Relaxed point defects in AlGa2TlAs4 (I-4)

Each is one defect in a periodic cell, named by the atoms that it adds and removes. Nearby atoms may have rearranged, and its site needn't be the most stable one. Unless it was free, the lattice is the bulk crystal's, which may come from another functional.

One interstitial Ga atom (Al6As24Ga13Tl6, charge +3), relaxed in r2SCAN:
49
Lattice="2.908 -8.724 -5.7891 2.908 8.724 -5.7891 8.724 -2.908 5.7891" pbc="T T T"
Al 5.815 0.009 -11.538
Tl 8.686 0 -8.679
Ga 5.868 -2.855 -8.568
As 4.497 4.289 -7.177
As 7.185 -4.269 -7.096
As 4.464 -1.544 -7.084
As 10.256 -1.512 -7.14
As 7.179 1.555 -7.145
Ga 5.816 -5.829 -5.764
Al 2.906 -2.921 -5.764
Al 8.737 -2.874 -5.776
Ga 5.86 0.025 -5.77
Ga 11.617 0.005 -5.773
Al 3.018 2.921 -5.814
As 7.434 4.507 -4.451
As 7.341 -7.205 -4.425
As 4.257 -4.483 -4.441
As 10.043 -4.459 -4.416
As 7.359 -1.367 -4.422
As 13.202 -1.309 -4.421
As 4.276 1.334 -4.407
As 10.1 1.379 -4.429
As 4.247 7.152 -4.412
Tl 11.79 -3.042 -3.027
Ga 8.737 0.005 -2.963
Tl 5.71 3.081 -3.039
Ga 2.941 -5.808 -2.869
Ga 8.679 -5.832 -2.922
Tl 5.786 -2.913 -2.946
Ga 2.898 -0.018 -2.904
Ga 8.677 5.811 -2.791
As 7.314 -4.486 -1.434
As 4.236 -1.391 -1.415
As 10.094 -1.371 -1.368
As 7.365 1.372 -1.382
As 10.14 4.494 -1.388
As 10.018 -7.115 -1.342
As 1.595 1.312 -1.339
Al 5.83 -5.831 -0.012
Ga 8.703 -3.066 -0.038
Ga 2.904 -2.894 0.003
Al 5.705 -0.016 -0.049
Ga 8.745 3.043 -0.022
Ga 8.729 -0.002 0.191
As 7.137 -1.593 1.301
As 10.315 1.591 1.338
As 10.278 -4.284 1.369
Tl 8.737 -5.831 2.89
Tl 8.703 -0.002 3.155

One interstitial Ga atom (Al6As24Ga13Tl6, charge +1), loosely relaxed in r2SCAN:
49
Lattice="2.908 -8.724 -5.7891 2.908 8.724 -5.7891 8.724 -2.908 5.7891" pbc="T T T"
Al 5.809 -0.032 -11.506
Ga 5.776 -2.931 -8.664
Tl 8.681 -0.017 -8.667
Ga 5.796 2.915 -8.67
As 7.146 -4.271 -7.152
As 4.447 -1.533 -7.174
As 10.266 -1.546 -7.161
As 7.161 1.569 -7.158
As 4.438 4.274 -7.152
Al 8.699 -2.893 -5.82
Ga 5.807 0.012 -5.808
Al 8.686 2.924 -5.768
Ga 5.796 5.819 -5.795
Ga 5.824 -5.767 -5.73
As 7.36 -1.348 -4.457
As 7.321 -7.157 -4.394
As 4.215 -4.452 -4.439
As 10.065 -4.435 -4.444
As 13.177 -1.342 -4.435
As 4.247 1.362 -4.448
As 10.074 1.373 -4.449
As 7.34 4.484 -4.418
As 4.241 7.124 -4.397
Tl 5.809 -2.91 -2.963
Tl 11.625 -2.893 -2.91
Ga 2.965 -0.063 -2.932
Ga 8.727 0.001 -2.933
Tl 5.77 2.935 -2.932
Ga 8.612 -5.709 -2.812
As 10.162 4.534 -1.454
As 10.091 -7.187 -1.411
As 4.278 -1.406 -1.399
As 10.069 -1.347 -1.398
As 7.364 1.387 -1.44
As 7.295 -4.383 -1.309
As 1.752 1.166 -1.175
Al 5.771 0.016 -0.069
Ga 8.8 3.01 -0.14
Ga 8.712 -8.716 -0.011
Al 11.623 -5.796 -0.037
Ga 8.729 -2.866 -0.002
Al 11.603 -0.003 -0.016
As 10.269 -4.257 1.332
As 7.175 -1.506 1.356
As 10.226 1.513 1.376
Ga 7.382 1.419 1.56
Tl 8.751 -5.833 2.845
Ga 5.798 -2.865 2.872
Tl 8.94 -0.306 3.131

One interstitial Ga atom (Al6As24Ga13Tl6, charge +2, atomic moments summing to 0.6 μB), relaxed in r2SCAN:
49
Lattice="2.908 -8.724 -5.7891 2.908 8.724 -5.7891 8.724 -2.908 5.7891" pbc="T T T"
Al 5.824 -0.004 -11.548
Tl 8.693 0 -8.676
Ga 5.859 -2.868 -8.591
As 4.489 4.285 -7.176
As 7.18 -4.271 -7.119
As 4.457 -1.557 -7.115
As 10.254 -1.526 -7.135
As 7.173 1.551 -7.145
Ga 5.824 -5.824 -5.764
Al 2.911 -2.918 -5.762
Al 8.726 -2.892 -5.775
Ga 5.833 0.009 -5.784
Ga 11.616 -0.001 -5.769
Al 2.995 2.921 -5.814
As 7.422 4.512 -4.46
As 7.351 -7.194 -4.416
As 4.264 -4.476 -4.432
As 10.059 -4.455 -4.413
As 7.352 -1.365 -4.431
As 13.215 -1.321 -4.441
As 4.27 1.351 -4.434
As 10.091 1.375 -4.43
As 4.254 7.152 -4.41
Tl 11.754 -2.985 -2.991
Ga 8.724 0.005 -2.953
Tl 5.75 3.039 -3.014
Ga 2.934 -5.812 -2.877
Ga 8.703 -5.827 -2.912
Tl 5.795 -2.907 -2.93
Ga 2.911 0.005 -2.918
Ga 8.68 5.804 -2.803
As 7.331 -4.479 -1.421
As 4.239 -1.372 -1.413
As 10.119 -1.388 -1.402
As 7.33 1.398 -1.403
As 10.127 4.479 -1.38
As 10.023 -7.124 -1.32
As 1.605 1.302 -1.323
Al 5.826 -5.822 -0.013
Ga 8.718 -3.033 -0.032
Ga 2.905 -2.889 -0.005
Al 5.719 -0.005 -0.037
Ga 8.734 3.017 -0.009
Ga 8.72 -0.001 0.161
As 7.137 -1.584 1.338
As 10.283 -4.278 1.372
As 10.304 1.574 1.371
Tl 8.734 -5.829 2.887
Tl 8.709 -0.01 3.156

One interstitial Al atom (Al7As24Ga12Tl6, charge +3), relaxed in r2SCAN:
49
Lattice="2.908 -8.724 -5.7891 2.908 8.724 -5.7891 8.724 -2.908 5.7891" pbc="T T T"
Al 5.807 0.021 -11.53
Tl 8.667 0.011 -8.668
Ga 5.847 -2.848 -8.579
Ga 5.827 2.936 -8.641
As 4.474 4.308 -7.158
As 7.161 -4.261 -7.098
As 4.441 -1.534 -7.093
As 10.252 -1.495 -7.138
As 7.166 1.575 -7.136
Al 8.719 -2.859 -5.785
Ga 5.837 0.038 -5.777
Ga 11.604 0.022 -5.757
Al 2.994 2.927 -5.805
Ga 5.804 -5.813 -5.741
Al 2.897 -2.905 -5.747
As 7.328 -7.181 -4.395
As 4.247 -4.461 -4.417
As 10.02 -4.441 -4.414
As 7.339 -1.354 -4.424
As 13.196 -1.293 -4.416
As 4.256 1.344 -4.409
As 10.083 1.392 -4.411
As 7.424 4.523 -4.449
As 4.234 7.163 -4.406
Tl 5.687 3.102 -3.055
Tl 11.773 -3.023 -3.038
Ga 8.709 0.016 -2.961
Ga 8.682 -5.816 -2.895
Tl 5.79 -2.904 -2.924
Ga 2.898 -0.003 -2.885
Ga 8.668 5.823 -2.796
As 7.325 -4.458 -1.402
As 4.241 -1.374 -1.394
As 10.095 -1.362 -1.379
As 7.325 1.398 -1.383
As 10.123 4.502 -1.373
As 10.017 -7.106 -1.318
As 1.592 1.324 -1.317
Al 5.823 -5.814 -0.002
Ga 8.721 -3.023 -0.019
Ga 2.895 -2.876 0.012
Al 5.694 0.014 -0.018
Ga 8.71 3.049 -0.012
Al 8.709 0.026 0.121
As 7.173 -1.531 1.329
As 10.274 -4.266 1.388
As 10.255 1.56 1.351
Tl 8.725 -5.813 2.899
Tl 8.697 0.004 3.176

One interstitial Al atom (Al7As24Ga12Tl6, charge +2, atomic moments summing to 0.5 μB), relaxed in r2SCAN:
49
Lattice="2.908 -8.724 -5.7891 2.908 8.724 -5.7891 8.724 -2.908 5.7891" pbc="T T T"
Al 5.813 0.007 -11.541
Tl 8.671 0.012 -8.667
Ga 5.834 -2.869 -8.593
As 4.475 4.3 -7.168
As 7.154 -4.26 -7.115
As 4.443 -1.552 -7.114
As 10.241 -1.509 -7.132
As 7.157 1.569 -7.138
Al 8.709 -2.879 -5.778
Ga 5.82 0.019 -5.784
Ga 11.598 0.015 -5.759
Al 2.987 2.932 -5.807
Ga 5.809 -5.806 -5.743
Al 2.901 -2.901 -5.748
As 7.419 4.537 -4.463
As 7.335 -7.177 -4.398
As 4.252 -4.456 -4.413
As 10.045 -4.434 -4.409
As 7.338 -1.353 -4.426
As 13.206 -1.304 -4.446
As 4.265 1.37 -4.432
As 10.072 1.389 -4.417
As 4.235 7.157 -4.402
Tl 11.737 -2.953 -2.976
Tl 5.752 3.062 -3.004
Ga 2.916 -5.799 -2.873
Ga 8.702 -5.814 -2.904
Tl 5.791 -2.892 -2.912
Ga 2.911 0.031 -2.912
Ga 8.702 0.017 -2.947
Ga 8.675 5.831 -2.807
As 7.33 -4.465 -1.41
As 4.229 -1.354 -1.404
As 10.09 -1.36 -1.374
As 7.318 1.401 -1.376
As 10.111 4.495 -1.375
As 10.011 -7.108 -1.3
As 1.603 1.311 -1.303
Al 5.814 -5.806 -0.007
Ga 8.714 -3.019 -0.016
Ga 2.894 -2.873 0
Al 5.699 0.014 -0.02
Ga 8.71 3.039 -0.004
Al 8.703 0.02 0.143
As 7.158 -1.537 1.341
As 10.277 -4.261 1.388
As 10.262 1.561 1.361
Tl 8.722 -5.813 2.895
Tl 8.708 0.007 3.187

One interstitial Tl atom (Al6As24Ga12Tl7, charge +3), relaxed in r2SCAN:
49
Lattice="2.908 -8.724 -5.7891 2.908 8.724 -5.7891 8.724 -2.908 5.7891" pbc="T T T"
Tl 8.69 -0.011 -8.684
Ga 5.861 -2.895 -8.546
As 4.513 4.282 -7.272
As 10.259 -1.527 -7.167
As 7.179 1.566 -7.202
As 7.236 -4.289 -7.137
As 4.464 -1.512 -7.139
Al 3.02 2.925 -5.922
Al 8.737 -2.878 -5.791
Ga 5.847 0.041 -5.819
Ga 5.961 -5.821 -5.727
Al 2.922 -2.796 -5.737
Ga 11.531 -0.017 -5.718
Al 2.905 8.626 -5.713
As 4.267 -4.48 -4.515
As 10.117 -4.43 -4.473
As 13.192 -1.359 -4.457
As 7.371 -1.329 -4.463
As 4.29 1.398 -4.484
As 7.413 4.486 -4.493
As 7.404 -7.286 -4.443
As 10.027 1.377 -4.418
As 4.275 7.093 -4.398
Ga 8.736 -5.832 -3.066
Ga 2.888 0.012 -3.075
Ga 2.947 -5.819 -2.956
Tl 5.815 -2.888 -3.005
Tl 5.826 2.963 -2.98
Tl 11.656 -2.924 -2.919
Ga 8.695 0.013 -2.905
Ga 8.677 5.824 -2.848
Tl 11.677 -8.688 -1.554
As 7.332 -4.543 -1.556
As 4.159 -1.391 -1.545
As 10.144 4.509 -1.462
As 10.079 -1.343 -1.408
As 7.354 1.379 -1.395
As 9.876 -6.95 -1.195
As 1.777 1.144 -1.198
Ga 8.701 -3.047 -0.225
Al 5.668 -0.026 -0.221
Al 5.83 -5.821 -0.068
Ga 2.907 -2.921 -0.056
Ga 8.739 3.049 -0.131
As 6.885 -1.821 1.028
Tl 8.658 0.006 1.233
As 10.507 1.785 1.157
As 10.188 -4.227 1.311
Tl 8.724 -5.842 2.841

One interstitial Tl atom (Al6As24Ga12Tl7, charge +1), loosely relaxed in r2SCAN:
49
Lattice="2.908 -8.724 -5.7891 2.908 8.724 -5.7891 8.724 -2.908 5.7891" pbc="T T T"
Al 5.813 -0.023 -11.503
Ga 5.787 -2.913 -8.664
Tl 8.67 0.013 -8.69
As 7.153 -4.245 -7.161
As 4.428 -1.525 -7.195
As 10.262 -1.512 -7.189
As 7.146 1.577 -7.169
As 4.428 4.277 -7.182
Al 8.7 -2.85 -5.846
Ga 5.786 0.018 -5.832
Ga 11.608 0.013 -5.793
Al 8.666 2.931 -5.78
Ga 5.772 5.82 -5.812
Ga 5.812 -5.714 -5.743
As 10.062 -4.358 -4.467
As 7.344 -1.33 -4.488
As 4.229 1.361 -4.476
As 10.054 1.378 -4.461
As 7.273 -7.131 -4.426
As 4.208 -4.429 -4.446
As 13.175 -1.331 -4.442
As 7.31 4.485 -4.436
As 4.241 7.134 -4.399
Tl 5.816 -2.897 -2.991
Ga 2.95 -0.047 -2.953
Ga 8.697 0.015 -2.959
Tl 5.729 2.949 -2.965
Ga 2.888 -5.796 -2.898
Tl 11.61 -2.862 -2.914
Ga 8.577 -5.663 -2.824
As 7.339 1.411 -1.503
As 10.18 4.569 -1.488
As 4.242 -1.429 -1.448
As 10.042 -1.323 -1.41
As 10.063 -7.153 -1.335
As 7.264 -4.362 -1.316
As 1.817 1.137 -1.117
Ga 8.832 3.047 -0.184
Al 5.711 -0.001 -0.141
Al 11.624 -5.77 -0.027
Ga 8.725 -2.868 -0.026
Al 11.606 -0.003 -0.044
As 10.259 -4.236 1.321
As 7.132 -1.567 1.316
As 10.3 1.522 1.36
Tl 7.409 1.378 1.562
Tl 8.743 -5.827 2.817
Ga 5.763 -2.876 2.862
Tl 8.948 -0.397 3.208

One interstitial Tl atom (Al6As24Ga12Tl7, charge +2, atomic moments summing to 0.5 μB), relaxed in r2SCAN:
49
Lattice="2.908 -8.724 -5.7891 2.908 8.724 -5.7891 8.724 -2.908 5.7891" pbc="T T T"
Al 5.812 -0.088 -11.507
Tl 8.69 -0.015 -8.696
Ga 5.832 -2.924 -8.566
As 4.521 4.282 -7.295
As 10.253 -1.538 -7.164
As 7.171 1.558 -7.202
As 7.225 -4.302 -7.147
As 4.447 -1.538 -7.14
Al 3.03 2.919 -5.946
Al 8.732 -2.901 -5.788
Ga 5.839 0.017 -5.82
Ga 5.967 -5.831 -5.714
Al 2.916 -2.81 -5.713
Ga 11.528 -0.034 -5.706
As 4.292 -4.473 -4.513
As 10.12 -4.447 -4.456
As 13.19 -1.367 -4.457
As 7.369 -1.344 -4.459
As 4.282 1.396 -4.488
As 7.417 4.504 -4.512
As 7.429 -7.276 -4.414
As 10.011 1.358 -4.402
As 4.26 7.084 -4.396
Ga 8.779 -5.863 -3.006
Ga 2.96 -5.818 -2.977
Tl 5.81 -2.889 -2.967
Ga 2.858 0.065 -3.033
Tl 5.84 2.966 -2.999
Tl 11.66 -2.908 -2.914
Ga 8.678 0.002 -2.886
Ga 8.694 5.856 -2.872
Tl 11.726 -8.623 -1.703
As 7.337 -4.552 -1.554
As 4.154 -1.365 -1.556
As 10.139 4.527 -1.474
As 10.073 -1.354 -1.399
As 7.337 1.387 -1.395
As 9.825 -6.927 -1.082
As 1.798 1.116 -1.113
Ga 8.708 -3.066 -0.218
Al 5.659 -0.015 -0.215
Al 5.833 -5.83 -0.067
Ga 2.902 -2.903 -0.076
Ga 8.732 3.062 -0.147
As 6.874 -1.831 0.98
As 10.536 1.806 1.076
Tl 8.665 0.011 1.236
As 10.204 -4.206 1.333
Tl 8.719 -5.835 2.826

As in place of one Tl atom (Al6As25Ga12Tl5, charge +2), relaxed in r2SCAN:
48
Lattice="2.908 -8.724 -5.7891 2.908 8.724 -5.7891 8.724 -2.908 5.7891" pbc="T T T"
Ga 5.785 -2.904 -8.749
Tl 8.715 -0.018 -8.689
As 7.241 -4.363 -7.274
As 7.189 1.557 -7.176
As 4.469 4.255 -7.197
As 4.49 -1.543 -7.139
As 10.283 -1.522 -7.149
Ga 5.823 -5.888 -5.798
Al 2.94 -2.909 -5.795
Al 8.783 -2.925 -5.812
Al 14.524 -2.897 -5.781
Ga 5.892 0.008 -5.79
Al 8.719 2.859 -5.774
Al 2.915 2.961 -5.788
Ga 5.745 5.785 -5.78
As 4.315 -4.456 -4.458
As 7.364 -7.184 -4.405
As 10.056 -4.461 -4.392
As 7.39 -1.399 -4.446
As 13.187 -1.351 -4.421
As 10.128 1.378 -4.427
As 4.252 7.181 -4.437
As 4.35 1.418 -4.319
As 7.282 4.377 -4.328
Ga 8.76 0.009 -2.955
Ga 2.943 -5.816 -2.924
Ga 8.697 -5.824 -2.851
Tl 5.832 -2.923 -2.901
Tl 11.634 -2.894 -2.9
As 5.811 2.904 -2.905
Ga 2.915 -0.017 -2.805
Ga 8.707 5.83 -2.847
As 7.269 1.43 -1.485
As 10.094 -7.161 -1.359
As 1.519 1.357 -1.378
As 10.096 4.472 -1.382
As 7.34 -4.452 -1.33
As 4.267 -1.424 -1.34
As 10.074 -1.338 -1.337
Ga 8.754 -8.712 0.005
Ga 8.726 -2.914 0.006
Al 5.749 -0.005 -0.004
Ga 8.688 2.979 -0.021
As 10.342 -4.221 1.341
As 7.133 -1.57 1.325
As 10.203 1.541 1.326
Tl 8.763 -5.772 2.878
Tl 8.668 -0.015 2.886

As in place of one Tl atom (Al6As25Ga12Tl5, charge +1, atomic moments summing to 0.6 μB), relaxed in r2SCAN:
48
Lattice="2.908 -8.724 -5.7891 2.908 8.724 -5.7891 8.724 -2.908 5.7891" pbc="T T T"
Ga 5.793 -2.897 -8.722
As 7.192 -4.304 -7.236
As 10.274 -1.535 -7.158
As 7.186 1.556 -7.172
As 4.458 4.263 -7.185
As 4.484 -1.536 -7.139
Ga 5.82 -5.849 -5.801
Al 2.93 -2.907 -5.798
Al 8.751 -2.921 -5.809
Al 14.526 -2.9 -5.788
Ga 5.871 0.015 -5.777
Al 2.919 2.943 -5.781
Al 8.722 2.882 -5.782
Ga 5.767 5.795 -5.782
As 7.371 -7.18 -4.427
As 4.287 -4.46 -4.445
As 10.07 -4.462 -4.415
As 7.385 -1.383 -4.432
As 13.182 -1.353 -4.427
As 10.106 1.368 -4.427
As 7.307 4.405 -4.373
As 4.252 7.181 -4.435
As 4.332 1.41 -4.347
Tl 5.812 -8.73 -2.91
Ga 2.922 -5.814 -2.909
Ga 8.713 -5.822 -2.879
Tl 5.822 -2.922 -2.902
Tl 11.633 -2.899 -2.892
Ga 8.751 -0.003 -2.925
As 5.816 2.908 -2.886
Ga 8.705 5.812 -2.865
Ga 2.923 -0.001 -2.836
As 10.09 -7.167 -1.369
As 7.356 -4.46 -1.352
As 4.267 -1.404 -1.35
As 1.53 1.359 -1.373
As 7.325 1.368 -1.436
As 10.088 4.46 -1.374
As 10.084 -1.344 -1.342
Ga 8.737 -8.716 -0.002
Ga 8.727 -2.914 0.001
Al 5.785 -0.012 -0.007
Ga 8.704 2.931 -0.017
As 10.326 -4.233 1.348
As 7.143 -1.577 1.342
As 10.238 1.544 1.348
Tl 8.748 -5.78 2.872
Tl 8.687 -0.016 2.881

Ga in place of one As atom (Al6As23Ga13Tl6, charge -2), relaxed in r2SCAN:
48
Lattice="2.908 -8.724 -5.7891 2.908 8.724 -5.7891 8.724 -2.908 5.7891" pbc="T T T"
Tl 8.71 0.022 -8.671
Ga 5.849 -2.921 -8.639
As 7.215 -4.272 -7.174
As 4.463 -1.551 -7.155
As 10.274 -1.553 -7.162
As 4.423 4.264 -7.165
As 7.149 1.561 -7.14
Ga 5.83 -5.775 -5.804
Al 8.708 -2.914 -5.791
Ga 5.774 0.01 -5.764
Ga 5.804 5.805 -5.796
As 7.386 -1.339 -4.457
As 10.086 1.341 -4.471
As 7.343 -7.171 -4.417
As 4.257 -4.437 -4.425
As 10.106 -4.433 -4.433
As 13.187 -1.352 -4.433
As 4.269 1.408 -4.418
As 7.326 4.448 -4.423
As 4.262 7.182 -4.417
Ga 2.899 -5.798 -2.891
Ga 8.729 -5.786 -2.92
Tl 5.821 -2.851 -2.911
Tl 11.629 -2.91 -2.885
Ga 2.913 0.03 -2.921
Ga 8.69 0.049 -2.887
Tl 11.588 2.913 -2.912
Ga 8.721 5.778 -2.886
Tl 5.983 2.734 -2.728
As 10.105 -7.163 -1.412
As 7.351 -4.451 -1.387
As 4.222 -1.358 -1.37
As 10.091 -1.362 -1.393
As 1.556 1.389 -1.384
As 10.1 4.476 -1.334
Ga 7.457 1.231 -1.249
Ga 8.745 -8.704 -0.039
Al 5.801 -5.789 0.006
Al 11.623 -5.803 -0.009
Ga 8.717 -2.894 -0.02
Al 0.027 0.025 -0.011
Al 5.791 -0.01 -0.004
Al 11.609 -0.015 0.007
Ga 8.706 2.869 -0.044
As 10.259 -4.26 1.357
As 7.136 -1.584 1.373
As 10.321 1.595 1.369
Tl 8.736 0.008 2.811

Ga in place of one As atom (Al6As23Ga13Tl6, charge -1, atomic moments summing to 0.6 μB), relaxed in r2SCAN:
48
Lattice="2.908 -8.724 -5.7891 2.908 8.724 -5.7891 8.724 -2.908 5.7891" pbc="T T T"
Ga 5.869 -2.927 -8.655
Tl 8.711 0.024 -8.664
As 7.242 -4.3 -7.166
As 4.461 -1.552 -7.168
As 10.271 -1.548 -7.153
As 4.424 4.269 -7.175
As 7.151 1.568 -7.143
Al 2.933 -8.701 -5.788
Ga 5.835 -5.795 -5.797
Al 8.737 -2.921 -5.784
Ga 5.774 0.009 -5.792
Ga 5.785 5.801 -5.796
As 7.358 -1.355 -4.47
As 10.099 1.37 -4.483
As 7.349 -7.177 -4.411
As 4.266 -4.441 -4.431
As 10.114 -4.444 -4.424
As 13.182 -1.347 -4.424
As 4.256 1.38 -4.431
As 7.348 4.459 -4.434
As 4.27 7.184 -4.411
Ga 8.663 0.084 -2.98
Ga 2.905 -5.796 -2.897
Ga 8.734 -5.796 -2.916
Tl 5.803 -2.859 -2.902
Tl 11.601 -2.877 -2.886
Ga 2.903 0.022 -2.911
Ga 8.716 5.776 -2.863
Tl 5.997 2.728 -2.831
As 10.103 -7.166 -1.402
As 7.358 -4.442 -1.405
As 4.212 -1.371 -1.364
As 10.019 -1.295 -1.365
As 1.556 1.384 -1.374
As 10.108 4.474 -1.328
Ga 7.444 1.239 -1.183
Ga 8.751 -8.712 -0.039
Al 5.813 -5.779 -0.019
Al 11.629 -5.808 -0.013
Ga 8.695 -2.898 -0.01
Al 5.773 -0.05 0.023
Al 11.617 0.011 0.007
Ga 8.753 2.875 -0.019
As 10.268 -4.253 1.345
As 7.136 -1.597 1.4
As 10.327 1.577 1.396
Tl 8.731 -0.001 2.833
Tl 8.693 -5.79 2.876

Tl in place of one As atom (Al6As23Ga12Tl7, charge -2), loosely relaxed in r2SCAN:
48
Lattice="2.908 -8.724 -5.7891 2.908 8.724 -5.7891 8.724 -2.908 5.7891" pbc="T T T"
Ga 5.889 -2.934 -8.609
Tl 8.687 0.025 -8.642
As 7.245 -4.287 -7.165
As 10.273 -1.551 -7.162
As 4.402 4.254 -7.177
As 4.486 -1.574 -7.137
As 7.129 1.57 -7.127
Al 2.96 -8.671 -5.794
Ga 5.827 -5.752 -5.805
Al 8.713 -2.912 -5.794
Ga 5.749 0.021 -5.763
Ga 5.764 5.8 -5.806
As 7.371 -1.345 -4.491
As 4.219 1.407 -4.451
As 10.108 1.356 -4.512
As 7.331 4.478 -4.455
As 7.303 -7.161 -4.39
As 4.245 -4.425 -4.422
As 10.109 -4.392 -4.4
As 13.19 -1.345 -4.437
As 4.259 7.188 -4.406
Ga 8.776 -0.025 -2.989
Ga 2.897 -5.795 -2.895
Ga 8.737 -5.787 -2.925
Tl 11.686 -2.926 -2.86
Tl 5.823 -2.843 -2.916
Ga 2.891 0.04 -2.933
Tl 11.587 2.913 -2.917
Ga 8.713 5.766 -2.871
Tl 5.973 2.731 -2.811
As 10.115 -7.16 -1.423
As 7.344 -4.451 -1.405
As 4.173 -1.383 -1.394
As 10.107 -1.397 -1.417
As 1.565 1.412 -1.389
As 10.142 4.51 -1.335
Tl 7.535 1.113 -1.104
Ga 8.758 -8.703 -0.061
Al 5.793 -5.775 -0.008
Al 11.616 -5.796 -0.008
Ga 8.696 -2.895 -0.036
Al 11.574 -0.008 -0.018
Ga 8.796 2.99 0.046
Al 5.652 -0.096 0.08
As 10.24 -4.252 1.346
As 7.117 -1.601 1.39
As 10.353 1.612 1.394
Tl 8.737 0.016 2.791

Tl in place of one As atom (Al6As23Ga12Tl7, charge -1, atomic moments summing to 0.6 μB), loosely relaxed in r2SCAN:
48
Lattice="2.908 -8.724 -5.7891 2.908 8.724 -5.7891 8.724 -2.908 5.7891" pbc="T T T"
Ga 5.907 -2.924 -8.612
Tl 8.69 0.029 -8.635
As 7.276 -4.313 -7.169
As 4.465 -1.555 -7.167
As 10.273 -1.547 -7.15
As 4.406 4.258 -7.184
As 7.131 1.578 -7.133
Al 2.962 -8.671 -5.774
Ga 5.844 -5.782 -5.81
Al 8.747 -2.93 -5.789
Ga 5.753 0.011 -5.796
Ga 5.753 5.791 -5.801
As 7.342 -1.372 -4.5
As 4.21 1.375 -4.472
As 10.113 1.385 -4.514
As 7.359 4.488 -4.468
As 7.319 -7.181 -4.392
As 4.267 -4.438 -4.44
As 10.131 -4.421 -4.401
As 13.183 -1.341 -4.421
As 4.272 7.189 -4.401
Ga 8.718 0.023 -3.065
Ga 2.905 -5.788 -2.903
Ga 8.745 -5.806 -2.924
Tl 5.801 -2.861 -2.908
Tl 11.616 -2.865 -2.858
Ga 2.88 0.035 -2.928
Tl 5.987 2.724 -2.928
Ga 8.707 5.764 -2.847
As 10.109 -7.164 -1.406
As 7.356 -4.447 -1.427
As 4.155 -1.401 -1.397
As 10.003 -1.302 -1.376
As 1.564 1.403 -1.382
As 10.163 4.516 -1.337
Tl 7.473 1.182 -1.025
Ga 8.762 -8.713 -0.048
Al 5.808 -5.768 -0.036
Al 11.631 -5.803 -0.015
Ga 8.673 -2.906 -0.02
Al 11.588 0.017 -0.012
Al 5.633 -0.166 0.104
Ga 8.887 2.996 0.072
As 10.255 -4.25 1.33
As 7.124 -1.619 1.421
As 10.373 1.59 1.434
Tl 8.728 0.01 2.82
Tl 8.7 -5.793 2.867
